Relaxed structures: Fm-3m AgBr(100) on Pmna PdP2O6(010)

3 cells of AgBr(100) on 1 of PdP2O6(010), with [011] along [001]; the film is strained by +3.0% and +2.2% in the plane and −2.2% along its normal. The learned potential PET-MAD placed the film on the substrate, for up to three pairs of terminations. DFT then relaxed up to 6 Å on each side of the interface, with the rest of the substrate held and the rest of the film rigid, and the same atoms of each slab alone.

The interface (24 Ag, 24 Br, 60 O, 20 P and 10 Pd atoms), relaxed in r2SCAN+rVV10:
138
Lattice="4.148 0 0 0 12.543 0 0 0 60.48" pbc="T T F"
O 3.577 1.114 7.111
O 1.051 3.144 7.246
O 2.644 5.205 7.184
P 0.037 2.129 7.96
P 2.053 4.141 7.991
O 3.125 3.135 8.626
O 0.863 1.599 9.168
O 1.225 4.637 9.213
Pd 0.08 0.106 10.12
Pd 2.007 6.159 10.114
O 2.776 7.687 11.251
O 3.44 11.132 11.258
O 3.34 1.437 11.355
O 2.895 4.84 11.371
O 1.038 3.137 11.686
O 1.035 9.409 11.654
P 2.069 8.413 12.349
P 4.144 2.166 12.391
P 2.08 4.105 12.394
P 0.002 10.401 12.352
O 3.108 9.408 13.044
O 3.111 3.134 13.125
O 0.767 1.421 13.429
O 1.307 4.851 13.429
O 1.307 7.692 13.429
O 0.767 11.122 13.429
Pd 0 0 14.606
Pd 2.074 6.271 14.606
O 3.381 1.421 15.783
O 2.841 4.851 15.783
O 2.841 7.692 15.783
O 3.381 11.122 15.783
O 1.037 3.136 16.131
O 1.037 9.407 16.131
P 0 2.156 16.834
P 2.074 4.116 16.834
P 2.074 8.427 16.834
P 0 10.387 16.834
O 3.111 3.136 17.537
O 3.111 9.407 17.537
O 0.767 1.421 17.885
O 1.307 4.851 17.885
O 1.307 7.692 17.885
O 0.767 11.122 17.885
Pd 0 0 19.062
Pd 2.074 6.271 19.062
O 3.381 1.421 20.239
O 2.841 4.851 20.239
O 2.841 7.692 20.239
O 3.381 11.122 20.239
O 1.037 3.136 20.587
O 1.037 9.407 20.587
P 0 2.156 21.29
P 2.074 4.116 21.29
P 2.074 8.427 21.29
P 0 10.387 21.29
O 3.111 3.136 21.993
O 3.111 9.407 21.993
O 0.767 1.421 22.341
O 1.307 4.851 22.341
O 1.307 7.692 22.341
O 0.767 11.122 22.341
Pd 0 0 23.518
Pd 2.074 6.271 23.518
O 3.405 1.404 24.739
O 2.825 4.876 24.743
O 2.839 7.695 24.684
O 3.355 11.124 24.674
O 1.022 9.412 25
O 1.042 3.14 25.076
P 2.056 8.434 25.726
P 4.132 10.387 25.722
P 0.012 2.156 25.79
P 2.071 4.125 25.795
O 3.094 9.412 26.436
O 3.116 3.139 26.488
O 1.256 7.705 26.761
O 0.776 11.125 26.76
O 0.747 1.453 26.889
O 1.332 4.822 26.893
Pd 2.026 6.334 28.044
Pd 4.085 12.502 27.989
O 3.259 11.094 29.077
O 2.743 7.754 29.195
O 0.932 9.447 29.526
P 4.045 10.461 30.217
P 1.953 8.467 30.28
O 3.007 9.479 30.922
O 0.553 11.328 31.21
O 1.288 7.68 31.332
Br 2.451 1.35 33.451
Br 3.237 5.42 33.453
Ag 0.604 11.789 33.511
Ag 0.981 3.557 33.622
Ag 0.701 7.765 33.562
Br 2.791 9.762 33.908
Ag 2.783 1.365 36.218
Ag 2.776 5.497 36.21
Br 0.773 7.506 36.392
Br 0.671 11.912 36.421
Br 0.685 3.424 36.46
Ag 2.772 9.733 36.507
Br 2.787 1.345 39.173
Ag 0.713 3.436 39.173
Br 2.787 5.526 39.173
Ag 0.713 7.617 39.173
Br 2.787 9.707 39.173
Ag 0.713 11.798 39.173
Ag 2.787 1.345 41.98
Br 0.713 3.436 41.98
Ag 2.787 5.526 41.98
Br 0.713 7.617 41.98
Ag 2.787 9.707 41.98
Br 0.713 11.798 41.98
Br 2.787 1.345 44.788
Ag 0.713 3.436 44.788
Br 2.787 5.526 44.788
Ag 0.713 7.617 44.788
Br 2.787 9.707 44.788
Ag 0.713 11.798 44.788
Ag 2.787 1.345 47.596
Br 0.713 3.436 47.596
Ag 2.787 5.526 47.596
Br 0.713 7.617 47.596
Ag 2.787 9.707 47.596
Br 0.713 11.798 47.596
Br 2.793 1.357 50.352
Br 2.793 5.538 50.352
Br 2.793 9.719 50.352
Ag 0.727 3.449 50.518
Ag 0.727 7.63 50.518
Ag 0.727 11.811 50.518
Ag 2.791 1.358 53.093
Ag 2.791 5.539 53.093
Ag 2.791 9.72 53.093
Br 0.712 3.448 53.331
Br 0.712 7.629 53.331
Br 0.712 11.81 53.331

The strained slab of Fm-3m AgBr(100) alone (24 Ag and 24 Br atoms), relaxed in r2SCAN+rVV10:
48
Lattice="4.148 0 0 0 12.543 0 0 0 33.6" pbc="T T F"
Br 3.574 5.844 6.84
Br 1.959 1.572 6.851
Br 2.378 10.149 6.858
Ag 4.026 12.395 7.295
Ag 1.526 4.196 7.386
Ag 0.167 8.437 7.427
Ag 2.719 1.342 9.643
Ag 2.854 5.53 9.682
Ag 2.87 9.766 9.726
Br 0.483 3.407 9.862
Br 1.053 7.607 9.859
Br 0.697 11.794 9.873
Br 2.79 1.363 12.62
Ag 0.716 3.453 12.62
Br 2.79 5.544 12.62
Ag 0.716 7.634 12.62
Br 2.79 9.725 12.62
Ag 0.716 11.815 12.62
Ag 2.79 1.363 15.428
Br 0.716 3.453 15.428
Ag 2.79 5.544 15.428
Br 0.716 7.634 15.428
Ag 2.79 9.725 15.428
Br 0.716 11.815 15.428
Br 2.79 1.363 18.235
Ag 0.716 3.453 18.235
Br 2.79 5.544 18.235
Ag 0.716 7.634 18.235
Br 2.79 9.725 18.235
Ag 0.716 11.815 18.235
Ag 2.79 1.363 21.043
Br 0.716 3.453 21.043
Ag 2.79 5.544 21.043
Br 0.716 7.634 21.043
Ag 2.79 9.725 21.043
Br 0.716 11.815 21.043
Br 2.796 1.374 23.799
Br 2.796 5.555 23.799
Br 2.796 9.736 23.799
Ag 0.729 3.466 23.965
Ag 0.729 7.647 23.965
Ag 0.729 11.828 23.965
Ag 2.794 1.375 26.54
Ag 2.794 5.556 26.54
Ag 2.794 9.737 26.54
Br 0.714 3.466 26.778
Br 0.714 7.647 26.778
Br 0.714 11.828 26.778
